Relaxed point defects in Cu2CdSnTe4 (I-42m)

Each is one defect in a periodic cell, named by the atoms that it adds and removes. Nearby atoms may have rearranged, and its site needn't be the most stable one. Unless it was free, the lattice is the bulk crystal's, which may come from another functional.

Cu in place of one Te atom (Cd6Cu13Sn6Te23, charge -3), relaxed in r2SCAN+rVV10:
48
Lattice="3.109 -9.327 -6.1489 3.109 9.327 -6.1489 9.327 -3.109 6.1489" pbc="T T T"
Cu 9.016 -0.152 -9.448
Cu 6.115 -3.09 -9.317
Cu 5.983 2.982 -9.269
Te 4.727 -4.691 -7.891
Te 7.677 -1.626 -7.878
Te 4.587 1.437 -7.851
Cd 9.542 -3.008 -6.245
Cd 3.152 -3.161 -6.148
Sn 6.203 -0.05 -6.098
Cd 9.351 3.046 -6.119
Cd 3.143 3.167 -6.125
Sn 6.065 -6.313 -5.919
Cd 3.823 -8.83 -5.059
Te 7.942 -4.548 -4.63
Te 13.998 -4.585 -4.514
Te 11.005 -1.421 -4.483
Te 4.722 4.789 -4.489
Te 7.719 1.558 -4.354
Te 4.621 -1.556 -4.307
Cu 5.189 -7.169 -3.592
Cu 9.228 -6.223 -3.177
Cu 6.323 -3.16 -3.198
Cu 12.365 -3.176 -3.131
Cu 9.351 0.007 -3.094
Cu 6.168 3.198 -3.069
Cu 3.047 0.032 -2.987
Te 7.424 -7.732 -2.069
Te 4.86 -5.029 -2.095
Te 10.83 -4.732 -1.769
Te 10.894 1.609 -1.754
Te 7.904 4.634 -1.801
Te 7.78 -1.577 -1.748
Te 4.624 1.655 -1.703
Te 1.353 -1.207 -1.481
Te 11.24 -11.107 -1.444
Sn 3.148 -3.122 -0.353
Sn 9.396 -9.261 -0.315
Sn 9.375 -3.109 -0.032
Cd 6.144 -0.002 0.001
Sn 9.327 3.071 0.063
Te 10.825 -7.748 1.749
Te 7.785 -4.614 1.711
Te 4.593 -1.624 1.73
Te 10.89 -1.528 1.716
Te 7.761 1.477 1.81
Cu 9.403 -6.041 3.201
Cu 6.359 -2.977 3.168
Cu 9.313 -0.067 3.193

Cu in place of one Te atom (Cd6Cu13Sn6Te23, charge -2, atomic moments summing to 0.7 μB), relaxed in r2SCAN+rVV10:
48
Lattice="3.109 -9.327 -6.1489 3.109 9.327 -6.1489 9.327 -3.109 6.1489" pbc="T T T"
Cu 9.073 -0.151 -9.464
Cu 6.123 -3.123 -9.276
Cu 5.988 3.014 -9.28
Te 4.718 -4.719 -7.854
Te 7.685 -1.587 -7.906
Te 4.599 1.459 -7.871
Cd 9.535 -2.999 -6.265
Cd 3.146 -3.139 -6.147
Sn 6.196 -0.033 -6.108
Cd 9.343 3.065 -6.127
Cd 3.125 3.158 -6.12
Sn 6.088 -6.314 -5.903
Cd 3.836 -8.849 -5.125
Te 7.929 -4.534 -4.634
Te 14.029 -4.596 -4.458
Te 10.99 -1.429 -4.477
Te 4.708 4.754 -4.457
Te 7.72 1.558 -4.367
Te 4.624 -1.542 -4.317
Cu 5.182 -7.185 -3.604
Cu 9.241 -6.199 -3.196
Cu 6.313 -3.154 -3.204
Cu 12.369 -3.171 -3.13
Cu 9.327 -0.002 -3.1
Cu 6.166 3.166 -3.056
Cu 3.041 0.014 -2.97
Te 7.453 -7.705 -2.077
Te 4.854 -5.009 -2.108
Te 10.833 -4.72 -1.774
Te 7.772 -1.581 -1.752
Te 10.884 1.595 -1.762
Te 7.897 4.629 -1.802
Te 4.605 1.641 -1.675
Te 1.364 -1.262 -1.478
Te 11.189 -11.079 -1.446
Sn 9.365 -9.257 -0.285
Sn 3.143 -3.155 -0.304
Sn 9.37 -3.103 -0.031
Cd 6.174 0.006 0.006
Sn 9.355 3.091 0.051
Te 10.816 -7.733 1.736
Te 7.784 -4.614 1.704
Te 4.619 -1.632 1.722
Te 10.891 -1.543 1.73
Te 7.787 1.51 1.805
Cu 9.376 -6.053 3.188
Cu 6.355 -2.993 3.162
Cu 9.314 -0.07 3.188

Cu in place of one Sn atom (Cd6Cu13Sn5Te24, charge -3), loosely relaxed in r2SCAN+rVV10:
48
Lattice="3.109 -9.327 -6.1489 3.109 9.327 -6.1489 9.327 -3.109 6.1489" pbc="T T T"
Cd 6.238 -0.025 -12.247
Cu 6.265 -3.063 -9.187
Cu 9.26 -0.056 -9.161
Cu 6.137 3.08 -9.167
Te 4.698 -4.674 -7.887
Te 7.644 -1.447 -7.77
Te 4.828 1.395 -7.761
Cd 3.23 3.028 -6.252
Cd 9.269 -3.028 -6.244
Sn 6.232 -6.253 -6.149
Cd 3.213 -3.026 -6.078
Cu 6.239 -0.044 -6.147
Sn 12.433 0.002 -6.123
Cd 9.228 2.997 -6.069
Sn 6.239 6.174 -6.145
Te 4.793 -1.415 -4.521
Te 7.609 1.409 -4.541
Te 4.668 -7.743 -4.359
Te 7.746 -4.648 -4.416
Te 10.874 -1.542 -4.405
Te 4.664 4.677 -4.403
Te 13.966 -4.647 -4.327
Cu 3.126 -0.045 -3.152
Cu 9.248 0.05 -3.166
Cu 9.289 -6.198 -3.077
Cu 6.154 -3.052 -3.115
Cu 6.258 3.069 -3.147
Cu 12.423 3.113 -3.05
Cu 9.295 6.226 -3.077
Cu 12.457 -3.014 -2.993
Te 4.665 -4.67 -1.755
Te 7.799 -1.584 -1.784
Te 10.853 1.52 -1.753
Te 4.647 1.556 -1.795
Te 10.874 -10.882 -1.724
Te 7.778 -7.804 -1.744
Te 10.877 -4.653 -1.742
Te 1.587 -1.571 -1.724
Te 7.771 4.623 -1.745
Sn 9.334 -3.111 0.003
Cd 6.232 -0.013 -0.043
Sn 9.385 3.133 -0.008
Te 10.886 -7.759 1.739
Te 7.757 -4.665 1.738
Te 4.64 -1.542 1.733
Te 10.88 -1.541 1.74
Te 7.778 1.588 1.722
Cu 9.325 0.016 3.087

Cu in place of one Sn atom (Cd6Cu13Sn5Te24, charge -1), relaxed in r2SCAN+rVV10:
48
Lattice="3.109 -9.327 -6.1489 3.109 9.327 -6.1489 9.327 -3.109 6.1489" pbc="T T T"
Cd 6.23 -0.014 -12.267
Cu 6.265 -3.062 -9.198
Cu 9.254 -0.046 -9.173
Cu 6.146 3.071 -9.174
Te 4.698 -4.667 -7.899
Te 7.607 -1.405 -7.803
Te 4.838 1.385 -7.804
Sn 6.238 -6.236 -6.17
Cd 9.249 -3.008 -6.224
Cd 3.229 3.02 -6.227
Cd 3.199 -3.047 -6.086
Cu 6.223 -0.015 -6.131
Cd 9.248 3.019 -6.09
Sn 6.232 6.192 -6.139
Te 4.79 -1.421 -4.548
Te 7.644 1.421 -4.542
Te 4.681 -7.73 -4.391
Te 13.958 -4.663 -4.367
Te 7.738 -4.635 -4.42
Te 10.871 -1.526 -4.395
Te 4.683 4.658 -4.39
Cu 9.287 -6.192 -3.076
Cu 6.133 -3.064 -3.108
Cu 3.137 -0.061 -3.119
Cu 9.26 0.055 -3.113
Cu 6.29 3.069 -3.115
Cu 9.299 6.208 -3.083
Cu 12.454 -3.035 -2.996
Cu 12.429 3.097 -3.042
Te 4.649 -4.66 -1.751
Te 7.785 -1.593 -1.778
Te 4.657 1.559 -1.796
Te 10.872 -10.882 -1.744
Te 7.779 -7.798 -1.746
Te 10.87 -4.655 -1.739
Te 1.583 -1.574 -1.729
Te 10.868 1.529 -1.74
Te 7.767 4.647 -1.733
Sn 9.337 -9.324 0.014
Sn 9.325 -3.119 0.007
Cd 6.217 -0.017 -0.034
Sn 9.348 3.11 0.001
Te 10.89 -7.768 1.749
Te 7.769 -4.676 1.745
Te 10.904 -1.566 1.735
Te 7.77 1.571 1.74
Te 4.638 -1.544 1.756
Cu 9.345 0.004 3.087

Cu in place of one Sn atom (Cd6Cu13Sn5Te24, charge -2, atomic moments summing to 0.8 μB), relaxed in r2SCAN+rVV10:
48
Lattice="3.109 -9.327 -6.1489 3.109 9.327 -6.1489 9.327 -3.109 6.1489" pbc="T T T"
Cd 6.235 -0.019 -12.257
Cu 6.264 -3.063 -9.196
Cu 9.259 -0.046 -9.172
Cu 6.143 3.078 -9.172
Te 4.697 -4.668 -7.893
Te 7.621 -1.42 -7.795
Te 4.835 1.388 -7.792
Sn 6.24 -6.241 -6.164
Cd 9.254 -3.014 -6.23
Cd 3.234 3.02 -6.233
Cd 3.203 -3.038 -6.083
Cu 6.23 -0.024 -6.139
Sn 12.438 0.001 -6.13
Cd 9.245 3.011 -6.078
Sn 6.235 6.183 -6.141
Te 4.787 -1.416 -4.537
Te 7.63 1.419 -4.539
Te 4.677 -7.731 -4.378
Te 13.959 -4.658 -4.35
Te 7.74 -4.638 -4.419
Te 10.869 -1.532 -4.398
Te 4.676 4.663 -4.392
Cu 9.288 -6.191 -3.079
Cu 6.127 -3.061 -3.115
Cu 3.128 -0.056 -3.135
Cu 9.252 0.053 -3.131
Cu 6.283 3.071 -3.121
Cu 9.298 6.213 -3.081
Cu 12.454 -3.026 -2.997
Cu 12.428 3.099 -3.042
Te 7.786 -1.595 -1.784
Te 4.653 1.553 -1.797
Te 10.874 -10.883 -1.736
Te 7.779 -7.798 -1.746
Te 4.657 -4.668 -1.747
Te 10.874 -4.655 -1.741
Te 1.584 -1.573 -1.726
Te 10.864 1.52 -1.741
Te 7.769 4.64 -1.732
Sn 9.328 -3.115 0.003
Cd 6.226 -0.016 -0.039
Sn 9.365 3.118 -0.005
Te 10.887 -7.766 1.743
Te 7.768 -4.672 1.745
Te 10.892 -1.555 1.735
Te 4.64 -1.543 1.746
Te 7.774 1.579 1.735
Cu 9.339 0.01 3.086

Cd in place of one Te atom (Cd7Cu12Sn6Te23, charge +2), relaxed in r2SCAN+rVV10:
48
Lattice="3.109 -9.327 -6.1489 3.109 9.327 -6.1489 9.327 -3.109 6.1489" pbc="T T T"
Cu 6.199 -3.096 -9.249
Cu 9.516 -0.163 -8.959
Cu 6.018 3.323 -8.951
Te 4.745 -4.713 -7.89
Te 7.707 -1.507 -7.901
Te 4.678 1.503 -7.899
Cd 3.2 -3.068 -6.235
Cd 9.365 -3.105 -6.174
Sn 6.246 0.047 -6.081
Cd 3.114 3.144 -6.135
Sn 6.251 6.223 -6.1
Sn 6.072 -6.383 -6.041
Te 7.724 -4.685 -4.493
Te 14.002 -4.628 -4.377
Te 4.691 -1.525 -4.403
Te 10.885 -1.502 -4.4
Te 4.692 4.683 -4.369
Te 7.784 1.588 -4.345
Cd 4.548 -7.851 -3.905
Cu 9.319 -6.164 -3.185
Cu 6.278 -3.098 -3.137
Cu 12.394 -3.102 -3.094
Cu 3.163 0.045 -3.087
Cu 9.334 0.032 -3.05
Cu 6.234 3.139 -3.028
Te 10.862 -4.658 -1.776
Te 7.815 -1.577 -1.759
Te 10.915 1.596 -1.76
Te 7.839 4.691 -1.76
Te 10.933 -10.8 -1.75
Te 7.828 -7.704 -1.747
Te 4.728 -4.618 -1.747
Te 1.659 -1.544 -1.74
Te 4.64 1.609 -1.712
Cd 6.291 0.055 -0.068
Cd 12.403 6.155 -0.081
Sn 9.353 -9.316 0.015
Sn 9.376 -3.084 -0.016
Sn 9.371 3.129 -0.023
Cd 6.252 -6.194 0.057
Te 10.936 -7.722 1.701
Te 4.705 -1.501 1.727
Te 7.82 1.611 1.718
Te 7.833 -4.601 1.761
Te 10.899 -1.546 1.758
Cu 9.364 0.069 3.045
Cu 9.38 -6.17 3.092
Cu 6.261 -3.045 3.083

Cd in place of one Te atom (Cd7Cu12Sn6Te23, charge -2), relaxed in r2SCAN+rVV10:
48
Lattice="3.109 -9.327 -6.1489 3.109 9.327 -6.1489 9.327 -3.109 6.1489" pbc="T T T"
Cu 6.142 -3.1 -9.333
Cu 9.417 -0.298 -9.017
Cu 5.782 3.221 -8.998
Te 4.76 -4.696 -7.901
Te 7.673 -1.634 -7.872
Te 4.54 1.44 -7.787
Cd 3.211 -3.129 -6.185
Cd 9.51 -3.037 -6.204
Sn 6.24 -0.013 -6.078
Cd 9.342 3.074 -6.13
Cd 3.132 3.216 -6.073
Sn 6.129 -6.374 -6.008
Cd 3.413 -9.021 -5.644
Te 7.9 -4.59 -4.613
Te 13.953 -4.619 -4.461
Te 4.757 4.818 -4.477
Te 10.957 -1.433 -4.431
Te 7.768 1.576 -4.354
Te 4.668 -1.555 -4.335
Cd 4.741 -7.628 -3.706
Cu 9.269 -6.197 -3.19
Cu 6.309 -3.182 -3.184
Cu 12.356 -3.146 -3.113
Cu 6.219 3.22 -3.103
Cu 3.107 0.037 -3.045
Cu 9.336 0.022 -3.041
Te 4.814 -5.01 -2.06
Te 7.649 -7.743 -1.897
Te 10.84 -4.721 -1.758
Te 7.783 -1.602 -1.757
Te 4.689 1.65 -1.78
Te 7.892 4.672 -1.802
Te 10.893 1.619 -1.734
Te 11.094 -10.962 -1.591
Te 1.448 -1.303 -1.597
Sn 3.249 -3.094 -0.274
Sn 9.403 -9.243 -0.13
Sn 9.385 -3.094 -0.024
Cd 6.197 0.033 -0.05
Sn 9.319 3.104 0.032
Te 7.78 -4.606 1.685
Te 4.706 -1.576 1.729
Te 10.892 -1.523 1.737
Te 10.832 -7.631 1.761
Te 7.774 1.522 1.762
Cu 6.351 -3.015 3.11
Cu 9.342 0.007 3.129
Cu 9.33 -6.033 3.177

Cd in place of one Te atom (Cd7Cu12Sn6Te23, charge +1, atomic moments summing to 0.7 μB), relaxed in r2SCAN+rVV10:
48
Lattice="3.109 -9.327 -6.1489 3.109 9.327 -6.1489 9.327 -3.109 6.1489" pbc="T T T"
Cd 6.233 -0.005 -12.282
Cu 6.201 -3.087 -9.27
Cu 9.491 -0.179 -8.98
Cu 5.995 3.3 -8.974
Te 4.775 -4.704 -7.888
Te 7.716 -1.538 -7.88
Te 4.66 1.498 -7.872
Cd 3.224 -3.079 -6.24
Cd 9.376 -3.116 -6.157
Sn 6.253 0.035 -6.078
Cd 3.114 3.143 -6.117
Sn 6.067 -6.394 -5.994
Te 7.755 -4.665 -4.489
Te 13.968 -4.647 -4.396
Te 4.688 -1.52 -4.39
Te 10.891 -1.498 -4.4
Te 7.798 1.587 -4.355
Te 4.706 4.701 -4.381
Cd 4.447 -7.953 -3.953
Cu 9.324 -6.165 -3.173
Cu 6.284 -3.093 -3.132
Cu 12.392 -3.102 -3.092
Cu 3.167 0.065 -3.072
Cu 9.347 0.034 -3.041
Cu 6.254 3.158 -3.047
Te 7.821 -7.725 -1.773
Te 10.865 -4.664 -1.762
Te 4.724 -4.64 -1.778
Te 7.817 -1.572 -1.752
Te 10.924 1.604 -1.754
Te 7.854 4.702 -1.766
Te 10.952 -10.801 -1.733
Te 1.638 -1.513 -1.729
Te 4.655 1.65 -1.722
Cd 6.264 0.066 -0.083
Sn 9.352 -9.317 0.003
Cd 6.256 -6.202 0.036
Sn 3.145 -3.106 0.009
Sn 9.382 -3.082 -0.012
Sn 9.348 3.114 -0.019
Te 10.93 -7.72 1.689
Te 4.702 -1.507 1.711
Te 7.798 1.591 1.719
Te 7.826 -4.597 1.751
Te 10.888 -1.539 1.771
Cu 9.385 -6.158 3.086
Cu 6.275 -3.023 3.082
Cu 9.368 0.088 3.065

Cd in place of one Te atom (Cd7Cu12Sn6Te23, charge -1, atomic moments summing to 0.6 μB), relaxed in r2SCAN+rVV10:
48
Lattice="3.109 -9.327 -6.1489 3.109 9.327 -6.1489 9.327 -3.109 6.1489" pbc="T T T"
Cu 6.154 -3.097 -9.308
Cu 9.455 -0.197 -8.97
Cu 5.865 3.261 -8.993
Te 4.787 -4.712 -7.879
Te 7.695 -1.584 -7.895
Te 4.582 1.472 -7.827
Cd 3.251 -3.093 -6.216
Cd 9.459 -3.056 -6.204
Sn 6.254 0.014 -6.099
Cd 3.106 3.162 -6.089
Cd 3.28 -9.186 -5.911
Sn 6.128 -6.363 -5.935
Te 13.949 -4.652 -4.457
Te 7.876 -4.577 -4.536
Te 4.699 -1.523 -4.361
Te 10.925 -1.465 -4.416
Te 7.78 1.591 -4.373
Te 4.709 4.742 -4.424
Cd 4.527 -7.811 -3.874
Cu 9.324 -6.17 -3.175
Cu 6.296 -3.129 -3.132
Cu 12.386 -3.134 -3.126
Cu 9.323 0.029 -3.053
Cu 6.217 3.174 -3.081
Cu 3.154 0.045 -3.044
Te 4.742 -4.815 -1.926
Te 7.768 -7.721 -1.831
Te 7.867 4.675 -1.797
Te 10.997 -10.877 -1.684
Te 10.873 -4.685 -1.75
Te 7.808 -1.584 -1.734
Te 1.572 -1.453 -1.679
Te 10.897 1.597 -1.743
Te 4.669 1.659 -1.729
Sn 3.205 -3.134 -0.101
Cd 6.226 0.054 -0.06
Sn 9.382 -9.274 -0.05
Cd 6.245 -6.227 0.002
Sn 9.393 -3.098 -0.006
Sn 9.317 3.097 0.005
Te 10.89 -7.655 1.712
Te 7.792 -4.607 1.723
Te 4.683 -1.517 1.728
Te 10.892 -1.546 1.771
Te 7.787 1.543 1.751
Cu 9.351 -6.109 3.131
Cu 6.285 -3.012 3.074
Cu 9.365 0.043 3.105

Cd in place of one Sn atom (Cd7Cu12Sn5Te24, charge -2), loosely relaxed in r2SCAN+rVV10:
48
Lattice="3.109 -9.327 -6.1489 3.109 9.327 -6.1489 9.327 -3.109 6.1489" pbc="T T T"
Cd 6.22 -0.021 -12.249
Cu 6.226 -3.121 -9.237
Cu 9.313 -0.016 -9.227
Cu 6.165 3.138 -9.226
Te 4.69 -4.691 -7.894
Te 7.756 -1.558 -7.923
Te 4.688 1.512 -7.925
Sn 6.233 -6.243 -6.15
Cd 9.284 -3.058 -6.198
Cd 6.235 -0.022 -6.154
Cd 3.201 3.049 -6.196
Cd 3.169 -3.062 -6.128
Sn 12.428 -0.007 -6.138
Cd 9.288 3.033 -6.088
Sn 6.236 6.179 -6.143
Te 4.664 -7.735 -4.377
Te 7.748 -4.658 -4.411
Te 13.959 -4.677 -4.358
Te 4.67 -1.539 -4.392
Te 10.848 -1.521 -4.417
Te 7.737 1.54 -4.382
Te 4.684 4.654 -4.402
Cu 9.294 -6.207 -3.087
Cu 6.175 -3.11 -3.065
Cu 12.401 -3.07 -3.085
Cu 3.079 -0.023 -3.093
Cu 9.303 0.04 -3.073
Cu 12.424 3.123 -3.058
Cu 6.252 3.128 -3.048
Te 7.784 -7.8 -1.752
Te 10.867 -4.656 -1.758
Te 7.812 -1.602 -1.773
Te 4.645 1.558 -1.781
Te 10.871 -10.88 -1.73
Te 4.66 -4.691 -1.726
Te 1.563 -1.579 -1.704
Te 10.891 1.545 -1.718
Te 7.802 4.663 -1.709
Cd 6.247 -0.016 -0.052
Sn 9.349 -3.116 0.006
Sn 9.365 3.114 -0.007
Te 10.86 -7.746 1.715
Te 7.776 -4.646 1.741
Te 4.667 -1.547 1.712
Te 10.872 -1.543 1.749
Te 7.774 1.582 1.724
Cu 6.196 -3.095 3.065
Cu 9.31 0.014 3.081

Cd in place of one Sn atom (Cd7Cu12Sn5Te24, charge -1, atomic moments summing to 0.8 μB), loosely relaxed in r2SCAN+rVV10:
48
Lattice="3.109 -9.327 -6.1489 3.109 9.327 -6.1489 9.327 -3.109 6.1489" pbc="T T T"
Cd 6.218 -0.014 -12.257
Cu 6.233 -3.12 -9.232
Cu 9.311 -0.017 -9.234
Cu 6.163 3.134 -9.222
Te 4.69 -4.687 -7.898
Te 7.753 -1.547 -7.933
Te 4.689 1.512 -7.933
Sn 6.231 -6.238 -6.154
Cd 9.276 -3.059 -6.201
Cd 3.194 3.047 -6.193
Cd 3.165 -3.066 -6.134
Cd 6.23 -0.021 -6.144
Sn 12.434 -0.001 -6.144
Cd 9.296 3.04 -6.097
Sn 6.237 6.191 -6.139
Te 4.665 -7.731 -4.385
Te 7.747 -4.653 -4.412
Te 13.963 -4.677 -4.365
Te 4.67 -1.545 -4.396
Te 10.845 -1.52 -4.423
Te 7.747 1.544 -4.385
Te 4.689 4.649 -4.402
Cu 9.293 -6.203 -3.081
Cu 6.169 -3.121 -3.055
Cu 12.402 -3.069 -3.082
Cu 3.082 -0.029 -3.084
Cu 9.306 0.035 -3.065
Cu 12.429 3.116 -3.052
Cu 6.256 3.126 -3.039
Te 7.78 -7.798 -1.757
Te 10.865 -4.652 -1.759
Te 7.806 -1.605 -1.775
Te 4.643 1.558 -1.782
Te 10.871 -10.879 -1.735
Te 4.652 -4.689 -1.723
Te 1.563 -1.578 -1.705
Te 10.889 1.547 -1.722
Te 7.802 4.665 -1.713
Cd 6.243 -0.014 -0.053
Sn 9.346 -3.117 0.01
Sn 9.354 3.107 0
Te 10.865 -7.747 1.717
Te 7.78 -4.652 1.745
Te 4.674 -1.546 1.719
Te 7.767 1.577 1.731
Te 10.881 -1.548 1.75
Cu 6.2 -3.102 3.066
Cu 9.316 0.011 3.084

Sn in place of one Te atom (Cd6Cu12Sn7Te23, charge -2), relaxed in r2SCAN+rVV10:
48
Lattice="3.109 -9.327 -6.1489 3.109 9.327 -6.1489 9.327 -3.109 6.1489" pbc="T T T"
Cu 6.177 -3.12 -9.285
Cu 9.312 -0.118 -9.265
Cu 6.071 3.105 -9.231
Te 4.735 -4.701 -7.878
Te 7.743 -1.61 -7.904
Te 4.609 1.497 -7.865
Cd 9.396 -3.097 -6.156
Sn 6.245 -0.016 -6.165
Cd 3.154 -3.155 -6.147
Cd 3.114 3.124 -6.115
Cd 3.289 -9.17 -6.03
Sn 6.095 -6.376 -6.016
Te 7.784 -4.649 -4.511
Te 13.991 -4.649 -4.462
Te 4.711 4.735 -4.456
Te 4.676 -1.515 -4.402
Te 10.944 -1.498 -4.438
Te 7.765 1.573 -4.425
Sn 4.645 -7.763 -4.095
Cu 9.238 -6.22 -3.114
Cu 6.207 -3.159 -3.122
Cu 12.403 -3.151 -3.099
Cu 9.302 -0.013 -3.111
Cu 6.214 3.155 -3.091
Cu 3.117 0.035 -3.049
Cu 12.37 3.178 -3.011
Te 7.701 -7.86 -1.857
Te 4.599 -4.738 -1.852
Te 10.844 -4.708 -1.754
Te 7.768 -1.602 -1.767
Te 7.827 4.637 -1.761
Te 10.899 -10.889 -1.708
Te 1.569 -1.533 -1.722
Te 4.662 1.627 -1.744
Te 10.839 1.555 -1.737
Cd 6.222 -6.241 -0.104
Sn 3.227 -3.069 -0.051
Sn 9.387 -9.211 -0.029
Sn 9.358 -3.104 -0.021
Cd 6.2 0.018 -0.033
Sn 9.318 3.094 0.034
Te 7.77 -4.667 1.664
Te 10.853 -7.678 1.829
Te 4.738 -1.57 1.786
Te 10.856 -1.555 1.768
Te 7.759 1.555 1.76
Cu 6.278 -3.141 3.08
Cu 9.323 0.021 3.118

Sn in place of one Te atom (Cd6Cu12Sn7Te23, charge -1, atomic moments summing to 0.6 μB), relaxed in r2SCAN+rVV10:
48
Lattice="3.109 -9.327 -6.1489 3.109 9.327 -6.1489 9.327 -3.109 6.1489" pbc="T T T"
Cu 6.159 -3.121 -9.29
Cu 9.343 -0.13 -9.143
Cu 6.059 3.12 -9.122
Te 4.723 -4.707 -7.893
Te 7.719 -1.617 -7.896
Te 4.602 1.475 -7.854
Cd 3.173 -3.123 -6.178
Cd 9.403 -3.114 -6.163
Sn 6.244 -0.015 -6.142
Cd 3.104 3.134 -6.119
Cd 3.27 -9.191 -6.04
Sn 6.104 -6.363 -6.04
Te 7.783 -4.65 -4.507
Te 13.977 -4.662 -4.474
Te 4.669 -1.514 -4.391
Te 10.923 -1.507 -4.429
Te 7.759 1.572 -4.41
Te 4.7 4.728 -4.445
Sn 4.627 -7.791 -4.099
Cu 9.257 -6.216 -3.124
Cu 12.404 -3.157 -3.113
Cu 6.217 -3.148 -3.128
Cu 3.096 0.036 -3.064
Cu 9.301 -0.006 -3.102
Cu 12.415 3.139 -3.057
Cu 6.205 3.154 -3.086
Te 7.761 -7.832 -1.793
Te 4.634 -4.703 -1.806
Te 10.847 -4.7 -1.766
Te 7.777 -1.604 -1.772
Te 4.646 1.621 -1.754
Te 10.855 1.557 -1.754
Te 7.831 4.65 -1.784
Te 10.909 -10.884 -1.722
Te 1.556 -1.541 -1.741
Cd 6.233 -6.234 -0.051
Sn 3.165 -3.077 -0.052
Cd 6.222 0.03 -0.063
Sn 9.386 -9.287 -0.022
Sn 9.362 -3.103 -0.025
Sn 9.321 3.096 0.005
Te 7.785 -4.641 1.7
Te 4.694 -1.542 1.736
Te 7.763 1.563 1.739
Te 10.891 -7.732 1.764
Te 10.853 -1.543 1.758
Cu 6.262 -3.084 3.067
Cu 9.312 0.027 3.1

Sn in place of one Cu atom (Cd6Cu11Sn7Te24, charge +3), loosely relaxed in r2SCAN+rVV10:
48
Lattice="3.109 -9.327 -6.1489 3.109 9.327 -6.1489 9.327 -3.109 6.1489" pbc="T T T"
Cu 6.184 -3.107 -9.238
Sn 6.222 3.089 -9.201
Cu 9.347 -0.038 -9.143
Te 4.659 -4.705 -7.949
Te 7.756 -1.585 -7.907
Te 4.512 1.384 -7.74
Sn 6.316 -6.112 -6.233
Cd 9.358 -3.136 -6.156
Cd 3.228 -3.041 -6.227
Sn 12.376 -0.141 -6.221
Sn 6.344 -0.078 -6.071
Cd 9.433 2.998 -6.051
Sn 6.152 6.28 -6.062
Te 4.798 -7.896 -4.562
Te 7.793 -4.675 -4.381
Te 13.968 -4.681 -4.406
Te 4.659 -1.508 -4.373
Te 10.839 -1.524 -4.377
Te 7.746 1.579 -4.353
Te 4.681 4.671 -4.342
Cu 6.285 -3.05 -3.157
Cu 9.333 -6.237 -3.103
Cu 12.365 -3.146 -3.144
Cu 3.084 0.034 -3.074
Cu 9.285 0.027 -3.068
Cu 9.3 6.221 -3.083
Cu 6.219 3.118 -3.019
Cu 12.365 3.158 -2.995
Te 10.884 -10.878 -1.818
Te 7.814 -7.79 -1.753
Te 10.849 -4.672 -1.759
Te 1.597 -1.585 -1.778
Te 4.652 1.552 -1.75
Te 7.788 -1.564 -1.735
Te 10.842 1.557 -1.738
Te 7.807 4.648 -1.748
Te 4.819 -4.524 -1.616
Cd 12.33 6.117 -0.102
Sn 9.341 -3.107 -0.014
Cd 6.236 0.012 0.004
Sn 9.316 3.107 -0.002
Cd 12.356 0.109 0.093
Te 10.734 -7.662 1.618
Te 10.861 -1.582 1.748
Te 7.786 1.574 1.734
Te 7.791 -4.618 1.751
Te 4.662 -1.538 1.76
Cu 9.318 -0.005 3.008

Sn in place of one Cu atom (Cd6Cu11Sn7Te24, charge +2, atomic moments summing to 0.7 μB), loosely relaxed in r2SCAN+rVV10:
48
Lattice="3.109 -9.327 -6.1489 3.109 9.327 -6.1489 9.327 -3.109 6.1489" pbc="T T T"
Cu 6.186 -3.104 -9.243
Sn 6.213 3.09 -9.208
Cu 9.345 -0.054 -9.139
Te 4.675 -4.703 -7.936
Te 7.747 -1.584 -7.901
Te 4.45 1.309 -7.691
Sn 6.311 -6.157 -6.229
Cd 9.353 -3.133 -6.153
Cd 3.214 -3.037 -6.24
Sn 12.376 -0.088 -6.224
Sn 6.308 -0.077 -6.075
Sn 6.192 6.275 -6.071
Cd 9.44 3.021 -6.038
Te 4.848 -7.963 -4.618
Te 7.772 -4.67 -4.391
Te 13.972 -4.672 -4.412
Te 4.661 -1.531 -4.37
Te 10.853 -1.516 -4.391
Te 7.752 1.571 -4.368
Te 4.691 4.684 -4.357
Cu 12.331 -3.176 -3.153
Cu 9.297 -6.252 -3.114
Cu 6.302 -3.023 -3.131
Cu 3.092 0.032 -3.082
Cu 9.306 0.039 -3.076
Cu 9.295 6.226 -3.075
Cu 6.228 3.126 -3.038
Cu 12.36 3.164 -2.995
Te 10.868 -10.87 -1.795
Te 7.772 -7.788 -1.761
Te 10.815 -4.696 -1.775
Te 1.616 -1.604 -1.788
Te 4.674 1.551 -1.771
Te 7.83 -1.547 -1.731
Te 10.861 1.558 -1.729
Te 7.807 4.647 -1.744
Te 4.885 -4.479 -1.558
Cd 12.356 6.115 -0.121
Sn 9.351 -3.116 -0.002
Cd 6.235 -0.001 -0.004
Sn 9.321 3.102 0.002
Cd 12.372 0.08 0.1
Te 10.675 -7.582 1.551
Te 7.778 1.572 1.737
Te 7.788 -4.601 1.777
Te 10.845 -1.567 1.778
Te 4.673 -1.537 1.772
Cu 9.302 0.014 3.049
